Relaxed point defects in SmScS2Se (Pna21)

Each is one defect in a periodic cell, named by the atoms that it adds and removes. Nearby atoms may have rearranged, and its site needn't be the most stable one. Unless it was free, the lattice is the bulk crystal's, which may come from another functional.

One S vacancy (S23Sc12Se12Sm12, charge +2), relaxed in r2SCAN:
59
Lattice="7.2643 -6.5682 0 0 -6.5682 9.5399 -7.2643 -6.5682 -9.5399" pbc="T T T"
Se -4.974 -8.693 -8.863
Sm 0.627 -13.35 -7.08
S -0.269 -10.737 -7.139
Sm -2.859 -9.714 -7.074
S -4.964 -8.632 -5.464
S -1.322 -14.308 -5.378
S -1.363 -7.719 -5.395
Sc -7.199 -9.802 -4.765
Sc 0.049 -9.758 -4.785
Sc -3.58 -6.786 -4.534
Se 1.402 -12.015 -4.278
Se -2.363 -4.454 -4.263
Se -2.295 -10.971 -4.143
S -3.254 -14.125 -2.467
S 0.336 -15.538 -2.359
Sm -0.702 -12.959 -2.38
Sm 2.882 -9.969 -2.355
S 0.277 -8.987 -2.38
S 3.945 -7.413 -2.36
S -3.274 -7.554 -2.284
Sm -0.729 -6.385 -2.272
Sm -4.385 -10.1 -2.242
S 1.336 -11.968 -0.674
S -2.313 -4.448 -0.656
S -2.337 -11.109 -0.565
S 1.343 -5.384 -0.603
S -5.88 -11.98 -0.491
Sc -3.664 -13.229 -0.275
Sc -0.058 -16.454 0.008
Sc 3.554 -13.029 0.008
Sc -0.05 -9.943 -0.022
Sc 3.566 -6.51 -0.001
Sc -0.076 -3.362 -0.007
Se 2.289 -8.756 0.616
Se -1.318 -7.659 0.609
Se 5.899 -7.704 0.63
Se 2.299 -15.294 0.671
Se -1.376 -14.228 0.673
S 3.349 -12.288 2.407
S -0.381 -10.719 2.392
S 3.325 -5.688 2.394
S -0.3 -4.154 2.406
Sm 0.736 -13.274 2.487
Sm 4.369 -9.697 2.485
Sm -2.783 -9.361 2.509
Sm 0.762 -6.731 2.461
S 2.279 -8.682 4.143
S 2.307 -15.226 4.196
S -1.311 -7.678 4.198
Sc 3.678 -6.62 4.711
Sc 3.667 -13.154 4.81
Sc 0.049 -9.775 4.775
Se 1.311 -12.021 5.385
Se 4.978 -10.944 5.416
Se 1.36 -5.45 5.441
Sm 2.857 -10.088 7.237
S 0.299 -8.969 7.176
Sm -0.742 -6.38 7.292
S 4.962 -11.01 8.963

One Se vacancy (S24Sc12Se11Sm12, charge +2), relaxed in r2SCAN:
59
Lattice="7.2643 -6.5682 0 0 -6.5682 9.5399 -7.2643 -6.5682 -9.5399" pbc="T T T"
Se -4.936 -8.721 -8.893
S -0.231 -10.685 -7.215
Sm 0.75 -13.301 -7.051
Sm -2.874 -9.717 -7.03
S -1.309 -14.314 -5.362
S -4.946 -8.731 -5.336
S -1.352 -7.732 -5.298
Sc -7.223 -9.794 -4.754
Sc 0.091 -9.775 -4.832
Sc -3.616 -6.672 -4.711
Se -2.229 -11.015 -4.223
Se 1.333 -12.016 -4.146
Se -2.307 -4.394 -4.148
Sm -4.357 -10.145 -2.502
S -3.334 -13.975 -2.362
S 0.31 -8.996 -2.397
S 3.905 -7.475 -2.404
S 0.397 -15.502 -2.317
Sm -0.752 -12.963 -2.29
Sm 2.865 -10.032 -2.296
S -3.396 -7.497 -2.267
Sm -0.772 -6.447 -2.304
S 1.319 -12.022 -0.559
S -5.86 -11.832 -0.624
S -2.35 -10.963 -0.601
S 1.3 -5.427 -0.617
S -2.276 -4.405 -0.643
Sc -0.246 -16.565 -0.113
Sc -3.659 -13.051 0.01
Sc 3.665 -12.872 -0.014
Sc -0.073 -9.903 -0.047
Sc 3.535 -6.554 -0.027
Sc 0.013 -3.338 0.04
Se 2.282 -8.767 0.621
Se 5.937 -7.673 0.627
Se -1.257 -14.257 0.658
Se -1.446 -7.726 0.669
S -3.914 -12.275 2.433
S 3.284 -12.278 2.375
S -0.214 -10.563 2.426
S 3.319 -5.711 2.376
S -0.301 -4.167 2.414
Sm 4.399 -9.677 2.482
Sm 0.734 -6.745 2.466
Sm 0.625 -13.102 2.616
Sm -2.791 -9.78 2.617
S 2.257 -15.196 3.902
S 2.325 -8.715 4.185
S -1.327 -7.718 4.22
Sc 3.677 -13.203 4.747
Sc 3.694 -6.662 4.734
Sc 0.079 -9.733 4.84
Se 1.31 -12.031 5.41
Se 4.958 -10.974 5.388
Se 1.306 -5.508 5.355
Sm 2.875 -9.978 7.208
S 0.313 -8.956 7.213
Sm -0.771 -6.432 7.228
S 4.901 -11.048 8.889

One Se vacancy (S24Sc12Se11Sm12, charge +1, atomic moments summing to 0.4 μB), loosely relaxed in r2SCAN:
59
Lattice="7.2643 -6.5682 0 0 -6.5682 9.5399 -7.2643 -6.5682 -9.5399" pbc="T T T"
Se -4.954 -8.73 -8.902
S -0.235 -10.69 -7.19
Sm 0.758 -13.298 -7.05
Sm -2.862 -9.699 -7.042
S -1.315 -14.31 -5.365
S -4.947 -8.72 -5.354
S -1.336 -7.718 -5.335
Sc -7.216 -9.787 -4.755
Sc 0.087 -9.759 -4.808
Sc -3.605 -6.655 -4.735
Se -2.248 -11.001 -4.201
Se 1.327 -12.018 -4.139
Se -2.318 -4.396 -4.146
S -3.335 -13.982 -2.363
Sm -4.358 -10.107 -2.439
S 0.318 -8.989 -2.384
S 3.919 -7.475 -2.387
S 0.384 -15.496 -2.33
Sm -0.759 -12.959 -2.283
Sm 2.875 -10.045 -2.278
S -3.378 -7.49 -2.302
Sm -0.776 -6.434 -2.297
S 1.315 -12.019 -0.56
S -5.88 -11.852 -0.624
S -2.353 -10.955 -0.581
S 1.319 -5.412 -0.623
S -2.308 -4.465 -0.592
Sc -0.176 -16.516 -0.075
Sc -3.678 -13.052 0.012
Sc 3.603 -13.006 0.028
Sc -0.059 -9.914 -0.02
Sc 3.557 -6.531 -0.019
Sc -0.028 -3.353 0.016
Se -1.292 -14.241 0.646
Se 2.299 -8.756 0.629
Se -1.379 -7.701 0.638
Se 5.942 -7.668 0.632
S -3.925 -12.25 2.418
S 3.323 -12.254 2.405
S -0.291 -10.647 2.415
S 3.325 -5.696 2.386
S -0.292 -4.163 2.412
Sm 0.716 -13.19 2.519
Sm -2.859 -9.689 2.457
Sm 4.402 -9.685 2.488
Sm 0.746 -6.747 2.471
S 2.274 -15.217 3.984
S 2.312 -8.712 4.183
S -1.334 -7.728 4.181
Sc 3.688 -6.656 4.743
Sc 3.672 -13.208 4.755
Sc 0.041 -9.767 4.802
Se 1.31 -12.038 5.394
Se 4.971 -10.975 5.405
Se 1.311 -5.494 5.372
Sm 2.87 -9.989 7.211
S 0.303 -8.964 7.189
Sm -0.767 -6.423 7.242
S 4.933 -11.02 8.913

One Sm vacancy (S24Sc12Se12Sm11, charge -3), relaxed in r2SCAN:
59
Lattice="7.2643 -6.5682 0 0 -6.5682 9.5399 -7.2643 -6.5682 -9.5399" pbc="T T T"
Se -4.975 -8.754 -8.908
Sm 0.781 -13.278 -7.08
S -0.308 -10.743 -7.147
Sm -2.833 -9.619 -7.062
S -1.332 -14.319 -5.403
S -4.992 -8.695 -5.414
S -1.412 -7.767 -5.382
Sc -7.222 -9.794 -4.785
Sc 0.09 -9.674 -4.835
Sc -3.559 -6.673 -4.79
Se 1.277 -12.053 -4.221
Se -2.273 -10.98 -4.131
Se -2.234 -4.463 -4.128
S 0.308 -15.554 -2.38
S -3.355 -14.025 -2.399
Sm 2.866 -9.996 -2.425
S 0.291 -8.944 -2.387
S -3.376 -7.434 -2.366
S 3.924 -7.417 -2.355
Sm -0.765 -12.981 -2.294
Sm -4.368 -10.029 -2.257
Sm -0.791 -6.405 -2.272
S 1.368 -11.89 -0.779
S -5.95 -12.001 -0.597
S -2.257 -11.063 -0.637
S 1.31 -5.407 -0.561
S -2.342 -4.427 -0.604
Sc -0.019 -16.416 0.03
Sc -3.624 -13.115 0.003
Sc 3.466 -13.061 0.05
Sc -0.036 -9.944 0.013
Sc 3.583 -6.496 0.009
Sc -0.096 -3.356 -0.003
Se 2.406 -15.426 0.537
Se -1.319 -14.235 0.64
Se 2.313 -8.734 0.623
Se -1.35 -7.659 0.576
Se 5.916 -7.692 0.669
S 3.271 -12.298 2.408
S -3.92 -12.229 2.388
S -0.258 -10.588 2.395
S 3.29 -5.642 2.403
S -0.306 -4.205 2.402
Sm 4.347 -9.811 2.475
Sm -2.818 -9.649 2.486
Sm 0.739 -6.823 2.46
S 2.314 -8.67 4.149
S -1.329 -7.696 4.235
S 2.464 -15.422 4.347
Sc 3.578 -13.194 4.718
Sc 0.068 -9.812 4.731
Sc 3.703 -6.621 4.742
Se 4.943 -10.951 5.396
Se 1.337 -5.454 5.408
Se 1.357 -11.97 5.522
Sm 6.485 -12.953 7.234
S 0.294 -8.951 7.185
Sm 2.851 -10.044 7.279
S 4.972 -11.036 8.928

One Sm vacancy (S24Sc12Se12Sm11, charge -2, atomic moments summing to 0.6 μB), relaxed in r2SCAN:
59
Lattice="7.2643 -6.5682 0 0 -6.5682 9.5399 -7.2643 -6.5682 -9.5399" pbc="T T T"
Se -4.994 -8.735 -8.901
S -0.313 -10.792 -7.156
Sm 0.787 -13.312 -7.071
Sm -2.913 -9.779 -7.093
S -1.412 -7.781 -5.711
S -1.312 -14.296 -5.355
S -4.994 -8.71 -5.388
Sc 0.108 -9.675 -4.896
Sc -3.548 -6.677 -4.84
Sc 0.031 -16.367 -4.748
Se 1.328 -12.014 -4.272
Se -2.29 -10.94 -4.185
Se -2.227 -4.487 -4.132
Sm -0.718 -12.9 -2.427
Sm 2.862 -9.969 -2.44
S 0.254 -8.915 -2.449
S -3.304 -7.433 -2.43
S 0.283 -15.51 -2.326
S -3.266 -14.062 -2.328
Sm -4.368 -9.99 -2.272
S 3.908 -7.392 -2.349
Sm -0.757 -6.323 -2.192
S 1.362 -11.89 -0.823
S -2.233 -11.096 -0.684
S -5.946 -12.004 -0.606
S -2.352 -4.403 -0.588
S 1.332 -5.39 -0.517
Sc -3.653 -13.083 0.012
Sc 3.467 -13.043 0.034
Sc -0.043 -9.932 -0.022
Sc 3.58 -6.523 0.021
Sc -0.096 -3.351 0.03
Sc 0.017 -16.469 0.053
Se 2.414 -15.413 0.517
Se 2.306 -8.755 0.606
Se -1.362 -7.653 0.563
Se 5.913 -7.695 0.682
Se -1.35 -14.276 0.859
S 3.265 -12.301 2.395
S -3.934 -12.182 2.372
S -0.245 -10.523 2.382
S 3.274 -5.761 2.435
S -0.307 -4.209 2.436
Sm 4.34 -9.814 2.488
Sm -2.817 -9.604 2.492
Sm 0.711 -6.872 2.47
S 2.312 -8.687 4.189
S 2.466 -15.4 4.341
S -1.33 -7.691 4.269
Sc 3.578 -13.171 4.718
Sc 0.061 -9.821 4.747
Sc 3.692 -6.648 4.79
Se 4.939 -10.948 5.424
Se 1.347 -11.982 5.532
Se 1.351 -5.45 5.453
S 0.282 -8.964 7.204
Sm -0.786 -6.406 7.238
Sm 2.839 -10.052 7.298
S 4.959 -11.015 8.99

One Sc vacancy (S24Sc11Se12Sm12, charge -3), relaxed in r2SCAN:
59
Lattice="7.2643 -6.5682 0 0 -6.5682 9.5399 -7.2643 -6.5682 -9.5399" pbc="T T T"
Se -4.955 -8.739 -8.908
S -0.322 -10.735 -7.158
Sm 0.757 -13.292 -7.067
Sm -2.877 -9.683 -7.031
S -1.361 -14.344 -5.467
S -4.981 -8.656 -5.386
S -1.339 -7.697 -5.423
Sc 0.041 -16.347 -4.764
Sc 0.114 -9.693 -4.774
Sc -3.577 -6.58 -4.767
Se 1.291 -12.018 -4.114
Se -2.294 -10.952 -4.142
Se -2.339 -4.388 -4.015
S 0.273 -15.449 -2.379
S -3.26 -14.016 -2.372
S 0.293 -8.974 -2.442
S -3.343 -7.452 -2.397
S 3.928 -7.515 -2.371
Sm -4.408 -10.011 -2.275
Sm -0.752 -6.49 -2.245
Sm -0.725 -12.733 -2.071
Sm 2.729 -10.091 -2.075
S -5.993 -11.984 -0.616
S -2.427 -10.99 -0.561
S 1.358 -5.394 -0.625
S 1.405 -12.031 -0.471
S -2.296 -4.421 -0.533
Sc -0.081 -16.466 -0.037
Sc 3.626 -13.108 0.019
Sc -3.713 -13.015 -0.023
Sc 3.57 -6.566 0.001
Sc -0.039 -3.374 -0.001
Se -1.319 -7.698 0.545
Se 2.281 -15.34 0.576
Se -1.368 -14.248 0.647
Se 2.302 -8.733 0.643
Se 5.973 -7.667 0.608
Sm -2.738 -9.675 2.259
Sm 0.775 -13.188 2.384
S 3.383 -12.262 2.431
S -3.961 -12.219 2.403
Sm 4.389 -9.681 2.408
Sm 0.724 -6.855 2.389
S 3.289 -5.671 2.405
S -0.279 -4.196 2.41
S -0.249 -10.703 2.452
S 2.326 -15.248 3.978
S 2.318 -8.7 4.187
S -1.317 -7.757 4.155
Sc 0.018 -9.873 4.745
Sc 3.672 -13.276 4.752
Sc 3.697 -6.638 4.766
Se 1.351 -12.06 5.44
Se 4.979 -11.007 5.407
Se 1.333 -5.451 5.427
Sm 2.881 -9.999 7.214
S 0.314 -8.967 7.177
Sm -0.792 -6.42 7.241
S 4.939 -11.025 8.92

One Sc vacancy (S24Sc11Se12Sm12, charge -2, atomic moments summing to 0.7 μB), loosely relaxed in r2SCAN:
59
Lattice="7.2643 -6.5682 0 0 -6.5682 9.5399 -7.2643 -6.5682 -9.5399" pbc="T T T"
Se -4.961 -8.741 -8.906
Sm 0.74 -13.292 -7.076
S -0.322 -10.723 -7.145
Sm -2.882 -9.671 -7.031
S -1.361 -14.35 -5.474
S -4.989 -8.655 -5.385
S -1.341 -7.69 -5.412
Sc 0.037 -16.351 -4.764
Sc 0.092 -9.705 -4.756
Sc -3.589 -6.587 -4.769
Se 1.295 -12.011 -4.099
Se -2.298 -10.951 -4.125
Se -2.343 -4.381 -4.04
S 0.272 -15.449 -2.375
S -3.264 -14.007 -2.366
S 0.28 -8.932 -2.409
S -3.331 -7.457 -2.395
S 3.935 -7.517 -2.373
Sm -4.414 -10.015 -2.271
Sm -0.752 -6.435 -2.292
Sm -0.734 -12.737 -2.078
Sm 2.736 -10.067 -2.098
S 1.359 -5.394 -0.657
S -5.995 -11.978 -0.612
S 1.395 -12.008 -0.464
S -2.432 -10.979 -0.539
S -2.305 -4.431 -0.54
Sc -0.085 -16.462 -0.033
Sc 3.591 -13.109 -0.019
Sc -3.719 -13.02 -0.017
Sc 3.576 -6.552 -0.004
Sc -0.031 -3.374 -0.004
Se 2.286 -15.339 0.592
Se 2.3 -8.728 0.635
Se -1.313 -7.711 0.551
Se 5.964 -7.681 0.6
Se -1.365 -14.238 0.657
Sm -2.764 -9.72 2.297
Sm 0.781 -13.202 2.402
S 3.419 -12.304 2.417
S -3.97 -12.236 2.413
S -0.247 -10.708 2.441
Sm 4.389 -9.693 2.407
Sm 0.769 -6.847 2.423
S 3.311 -5.668 2.404
S -0.28 -4.218 2.397
S 2.311 -15.258 4.01
S -1.312 -7.759 4.13
S 2.325 -8.707 4.187
Sc 0.022 -9.858 4.739
Sc 3.686 -13.283 4.759
Sc 3.703 -6.64 4.767
Se 1.368 -12.054 5.409
Se 4.979 -11.012 5.405
Se 1.336 -5.456 5.426
Sm 2.89 -9.992 7.213
S 0.311 -8.977 7.169
Sm -0.784 -6.42 7.241
S 4.948 -11.022 8.915

One interstitial S atom (S25Sc12Se12Sm12, charge -2), relaxed in r2SCAN:
61
Lattice="7.2643 -6.5682 0 0 -6.5682 9.5399 -7.2643 -6.5682 -9.5399" pbc="T T T"
Se -4.931 -8.7 -8.886
Sm 0.618 -13.471 -7.056
S -0.488 -10.864 -7.137
Sm -2.902 -9.671 -7.012
S -4.955 -8.637 -5.382
S -1.356 -14.368 -5.318
S -1.264 -7.914 -5.176
Sc -3.49 -6.46 -5.113
Sc 0.143 -9.896 -4.819
Sc -7.164 -9.819 -4.773
Sc -3.556 -13.201 -4.702
Se -2.257 -11.012 -4.077
Se -2.264 -4.33 -4.113
Se 1.362 -12.087 -4.03
S 0.334 -15.614 -2.389
S 0.38 -8.973 -2.38
S 3.924 -7.488 -2.404
S -3.37 -7.394 -2.437
S -3.345 -13.949 -2.281
Sm 2.892 -10.078 -2.272
Sm -4.344 -10.004 -2.281
Sm -0.794 -6.465 -2.337
Sm -0.746 -13.044 -2.231
S -5.871 -12.041 -0.723
S 1.373 -5.384 -0.696
S -2.252 -10.951 -0.576
S -2.283 -4.472 -0.606
S 1.3 -11.976 -0.538
Sc 0.036 -16.664 0.02
Sc 3.563 -13.113 -0.039
Sc -0.013 -9.838 -0.037
Sc 3.583 -6.48 -0.046
Sc -0.013 -3.389 -0.009
Se -1.267 -14.491 0.446
Sc -3.545 -12.933 0.375
Se 2.325 -15.332 0.608
Se 2.377 -8.726 0.609
Se 5.894 -7.752 0.6
Se -1.303 -7.614 0.597
S -2.071 -12.482 2.415
S 3.294 -12.261 2.378
S -4.695 -11.792 2.418
S 0.001 -10.344 2.414
S 3.324 -5.694 2.398
S -0.266 -4.209 2.386
Sm 0.607 -13.226 2.451
Sm -2.797 -9.804 2.457
Sm 4.41 -9.738 2.49
Sm 0.797 -6.848 2.498
S 2.302 -15.256 4.088
S -1.306 -7.679 4.215
S 2.387 -8.707 4.251
Sc 3.64 -13.231 4.722
Sc 0.081 -9.729 4.817
Se 1.303 -12.029 5.375
Se 4.973 -10.988 5.358
Se 1.35 -5.48 5.367
Sm 2.928 -9.946 7.2
S 0.344 -8.94 7.207
Sm -0.773 -6.404 7.184
S 4.993 -11.082 8.833

One interstitial Se atom (S24Sc12Se13Sm12, charge -2), loosely relaxed in r2SCAN:
61
Lattice="7.2643 -6.5682 0 0 -6.5682 9.5399 -7.2643 -6.5682 -9.5399" pbc="T T T"
Se -4.939 -8.705 -8.885
Sm 0.619 -13.457 -7.051
S -0.494 -10.843 -7.138
Sm -2.884 -9.606 -7.005
S -4.96 -8.637 -5.371
S -1.36 -14.362 -5.32
S -1.243 -7.908 -5.107
Sc -3.539 -6.47 -5.031
Sc 0.141 -9.892 -4.806
Sc -7.171 -9.817 -4.775
Sc -3.56 -13.19 -4.722
Se -2.257 -11.011 -4.084
Se -2.264 -4.323 -4.1
Se 1.352 -12.083 -4.014
S 0.343 -15.61 -2.398
S 0.392 -8.983 -2.363
S 3.923 -7.491 -2.4
S -3.371 -7.396 -2.43
S -3.359 -13.951 -2.298
Sm 2.9 -10.08 -2.253
Sm -4.344 -10.008 -2.301
Sm -0.782 -6.477 -2.345
Sm -0.758 -13.044 -2.232
S -5.879 -12.042 -0.744
S 1.371 -5.389 -0.694
S -2.256 -10.953 -0.595
S -2.276 -4.475 -0.601
S 1.308 -11.988 -0.531
Sc 0.031 -16.666 0.012
Sc 3.578 -13.111 -0.036
Sc -0.014 -9.855 -0.026
Sc 3.586 -6.475 -0.038
Sc -0.012 -3.389 -0.01
Sc -3.601 -12.942 0.301
Se -1.266 -14.506 0.394
Se 2.326 -15.33 0.604
Se 2.378 -8.725 0.617
Se 5.896 -7.749 0.602
Se -1.3 -7.624 0.6
Sm 0.693 -13.294 2.441
Se -2.063 -12.547 2.415
S 3.321 -12.266 2.38
S -4.705 -11.779 2.416
S -0.005 -10.363 2.418
S 3.324 -5.656 2.393
S -0.267 -4.203 2.384
Sm -2.811 -9.775 2.466
Sm 4.412 -9.73 2.489
Sm 0.805 -6.836 2.493
S 2.305 -15.249 4.094
S 2.385 -8.699 4.238
S -1.301 -7.674 4.218
Sc 3.651 -13.225 4.735
Sc 0.082 -9.731 4.812
Se 1.317 -12.025 5.378
Se 4.973 -10.982 5.355
Se 1.346 -5.478 5.358
Sm 2.925 -9.955 7.2
S 0.347 -8.943 7.205
Sm -0.776 -6.411 7.173
S 4.998 -11.091 8.816

One interstitial Se atom (S24Sc12Se13Sm12, charge -1, atomic moments summing to 0.7 μB), relaxed in r2SCAN:
61
Lattice="7.2643 -6.5682 0 0 -6.5682 9.5399 -7.2643 -6.5682 -9.5399" pbc="T T T"
Se -4.942 -8.714 -8.876
S -0.413 -10.832 -7.135
Sm 0.604 -13.477 -7.043
Sm -2.844 -9.584 -7.004
S -4.957 -8.649 -5.368
S -1.362 -14.36 -5.32
S -1.187 -7.845 -5.123
Sc -3.601 -6.528 -4.874
Sc 0.154 -9.868 -4.778
Sc -7.188 -9.824 -4.764
Sc -3.562 -13.178 -4.75
Se -2.251 -10.99 -4.102
Se -2.272 -4.344 -4.132
Se 1.345 -12.072 -4
S 0.347 -15.588 -2.395
S 0.39 -8.987 -2.35
S 3.923 -7.476 -2.394
S -3.335 -7.415 -2.408
S -3.342 -13.967 -2.321
Sm -4.343 -10 -2.315
Sm -0.747 -6.464 -2.34
Sm -0.748 -13.023 -2.225
Sm 2.916 -10.061 -2.242
S -5.894 -12.031 -0.771
S 1.371 -5.391 -0.668
S -2.267 -10.974 -0.576
S -2.261 -4.482 -0.61
S 1.338 -11.981 -0.537
Sc 0.035 -16.646 -0.009
Sc 3.597 -13.106 -0.016
Sc -0.009 -9.882 -0.012
Sc 3.593 -6.473 -0.028
Sc -0.018 -3.384 -0.019
Sc -3.686 -12.992 0.129
Se -1.209 -14.446 0.421
Se 2.337 -15.321 0.6
Se 2.363 -8.718 0.634
Se 5.902 -7.74 0.592
Se -1.288 -7.646 0.625
Se -2.394 -12.724 2.39
S 3.325 -12.266 2.386
S -4.675 -11.737 2.406
S -0.06 -10.514 2.417
S 3.352 -5.629 2.392
S -0.264 -4.167 2.387
Sm 0.705 -13.276 2.454
Sm -2.796 -9.736 2.456
Sm 4.404 -9.717 2.488
Sm 0.813 -6.768 2.488
S 2.319 -15.241 4.094
S 2.366 -8.685 4.21
S -1.294 -7.693 4.191
Sc 3.666 -13.225 4.737
Sc 0.085 -9.75 4.798
Se 1.346 -12.012 5.391
Se 4.977 -10.983 5.361
Se 1.346 -5.477 5.353
Sm 2.923 -9.977 7.209
S 0.348 -8.952 7.192
Sm -0.778 -6.421 7.166
S 5.006 -11.069 8.839

One interstitial Sm atom (S24Sc12Se12Sm13, charge +3), loosely relaxed in r2SCAN:
61
Lattice="7.2643 -6.5682 0 0 -6.5682 9.5399 -7.2643 -6.5682 -9.5399" pbc="T T T"
Se -4.993 -8.749 -8.845
S -0.149 -10.551 -7.12
Sm -2.897 -9.805 -7.086
Sm 0.651 -13.318 -7.043
S -1.353 -14.345 -5.354
S -4.996 -8.743 -5.43
S -1.405 -7.806 -5.425
Sc -7.231 -9.843 -4.776
Sc -0.019 -9.894 -4.663
Sc -3.761 -6.756 -4.656
Se -2.271 -4.494 -4.283
Se 1.266 -12.085 -4.115
Se -2.29 -11.006 -4.092
S 0.325 -15.573 -2.367
Sm 2.879 -9.97 -2.369
S 0.318 -8.863 -2.417
S -3.294 -7.52 -2.374
S -3.337 -14.015 -2.323
Sm -4.391 -10.108 -2.287
S 3.877 -7.397 -2.306
Sm -0.755 -6.284 -2.298
Sm -0.753 -13.016 -2.225
S 1.357 -5.354 -0.65
S -2.363 -4.382 -0.652
S -5.99 -12.03 -0.605
S 1.317 -11.88 -0.637
S -2.231 -11.109 -0.413
Sc -0.078 -16.573 -0.076
Sc -3.827 -13.129 -0.055
Sc 3.523 -12.983 -0.124
Sc -0.027 -9.775 -0.126
Sc 3.556 -6.495 0.05
Sc -0.08 -3.385 0.078
Se 2.405 -15.41 0.449
Se -1.275 -7.464 0.469
Se -1.3 -14.285 0.615
Se 2.333 -8.743 0.624
Se 5.887 -7.714 0.683
S 3.351 -12.592 2.402
S -4.12 -12.09 2.413
S -0.178 -9.981 2.401
S -0.369 -4.27 2.432
Sm 1.061 -14.15 2.517
Sm -1.589 -12.176 2.483
Sm 4.357 -9.75 2.519
Sm -2.75 -8.884 2.47
Sm 0.772 -6.843 2.53
S 3.305 -5.734 2.454
S 2.328 -8.724 4.264
S 2.418 -15.403 4.404
S -1.304 -7.531 4.414
Sc 3.68 -6.676 4.799
Sc 3.593 -13.093 4.932
Sc 0.04 -9.66 4.911
Se 1.196 -12.039 5.21
Se 4.908 -10.907 5.447
Se 1.348 -5.47 5.448
Sm 6.46 -12.983 7.235
Sm 2.835 -9.998 7.286
S 0.263 -8.97 7.266
S 4.93 -10.985 9.018

One interstitial Sm atom (S24Sc12Se12Sm13, charge +2, atomic moments summing to 0.6 μB), loosely relaxed in r2SCAN:
61
Lattice="7.2643 -6.5682 0 0 -6.5682 9.5399 -7.2643 -6.5682 -9.5399" pbc="T T T"
Se -4.992 -8.749 -8.848
S -0.161 -10.56 -7.126
Sm -2.893 -9.794 -7.083
Sm 0.673 -13.301 -7.043
S -1.355 -14.35 -5.366
S -4.994 -8.75 -5.426
S -1.418 -7.823 -5.407
Sc -7.232 -9.842 -4.787
Sc -0.017 -9.873 -4.671
Sc -3.732 -6.748 -4.7
Se -2.256 -4.485 -4.274
Se 1.264 -12.092 -4.123
Se -2.29 -11.012 -4.075
S 0.315 -15.572 -2.383
Sm 2.872 -9.98 -2.38
S 0.315 -8.858 -2.409
S -3.315 -7.501 -2.382
S -3.352 -14.001 -2.325
Sm -4.395 -10.093 -2.281
S 3.881 -7.405 -2.303
Sm -0.771 -6.293 -2.294
Sm -0.758 -13.015 -2.22
S 1.355 -5.351 -0.658
S -5.984 -12.029 -0.601
S 1.311 -11.873 -0.638
S -2.364 -4.38 -0.65
S -2.216 -11.098 -0.414
Sc -0.072 -16.554 -0.078
Sc 3.516 -12.996 -0.114
Sc -0.026 -9.763 -0.119
Sc -3.802 -13.121 -0.026
Sc 3.556 -6.489 0.05
Sc -0.08 -3.382 0.075
Se 2.405 -15.413 0.426
Se -1.298 -7.472 0.486
Se -1.332 -14.306 0.593
Se 2.347 -8.738 0.618
Se 5.889 -7.713 0.688
S 3.34 -12.578 2.405
S -4.083 -12.122 2.421
S -0.137 -9.911 2.407
S -0.371 -4.283 2.425
Sm 1.012 -14.117 2.514
Sm -1.457 -12.145 2.483
Sm 4.352 -9.772 2.517
Sm -2.816 -8.995 2.474
Sm 0.753 -6.874 2.535
S 3.283 -5.725 2.453
S 2.342 -8.726 4.278
S 2.417 -15.415 4.42
S -1.325 -7.546 4.405
Sc 3.687 -6.669 4.798
Sc 3.586 -13.114 4.923
Sc 0.04 -9.656 4.917
Se 1.2 -12.031 5.243
Se 4.907 -10.917 5.441
Se 1.344 -5.47 5.447
Sm 6.455 -12.972 7.238
Sm 2.838 -9.992 7.279
S 0.268 -8.955 7.271
S 4.933 -10.995 8.999

One interstitial Sc atom (S24Sc13Se12Sm12, charge +2, atomic moments summing to 0.7 μB), loosely relaxed in r2SCAN:
61
Lattice="7.2643 -6.5682 0 0 -6.5682 9.5399 -7.2643 -6.5682 -9.5399" pbc="T T T"
Se -4.987 -8.712 -8.869
S -0.263 -10.667 -7.135
Sm -2.903 -9.788 -7.069
Sm 0.664 -13.322 -7.046
S -4.988 -8.727 -5.411
S -1.359 -7.767 -5.355
S -1.355 -14.309 -5.335
Sc 0.022 -9.826 -4.753
Sc 0.032 -16.364 -4.743
Sc -3.756 -6.755 -4.605
Se -2.255 -4.519 -4.301
Se 1.273 -12.058 -4.161
Se -2.314 -10.971 -4.132
Sm 2.885 -9.994 -2.401
S 0.316 -8.931 -2.402
S 0.299 -15.515 -2.337
S -3.344 -14.033 -2.342
Sm -0.78 -12.953 -2.288
Sm -4.408 -10.063 -2.286
S -3.29 -7.515 -2.322
S 3.939 -7.436 -2.326
Sm -0.732 -6.363 -2.275
S 1.363 -11.902 -0.713
S -2.315 -4.42 -0.686
S -5.978 -11.944 -0.599
S -2.293 -11.046 -0.579
S 1.337 -5.382 -0.583
Sc -3.795 -13.07 -0.075
Sc 3.557 -12.986 -0.051
Sc -0.035 -9.879 -0.096
Sc -0.082 -16.475 -0.007
Sc 3.563 -6.51 0.026
Sc -0.075 -3.361 0.036
Se 2.311 -15.289 0.583
Se 2.294 -8.744 0.636
Se -1.298 -7.616 0.582
Se -1.339 -14.167 0.702
Se 5.904 -7.691 0.65
S 3.426 -12.356 2.419
S -4.122 -12.026 2.376
S -0.2 -10.626 2.371
S 3.33 -5.738 2.432
S -0.336 -4.17 2.429
Sm 4.365 -9.68 2.506
Sm -2.847 -9.261 2.454
Sm 0.757 -6.725 2.484
Sm 1.023 -13.634 2.62
Sc -1.798 -12.425 2.662
S 2.297 -8.701 4.188
S -1.286 -7.688 4.24
S 2.402 -15.329 4.315
Sc 0.084 -9.766 4.822
Sc 3.659 -6.649 4.797
Sc 3.727 -13.144 4.872
Se 1.347 -12.042 5.391
Se 1.322 -5.457 5.429
Se 4.968 -10.934 5.468
S 0.276 -8.993 7.201
Sm 2.858 -10.027 7.291
Sm -0.762 -6.41 7.277
S 4.938 -10.981 9.011
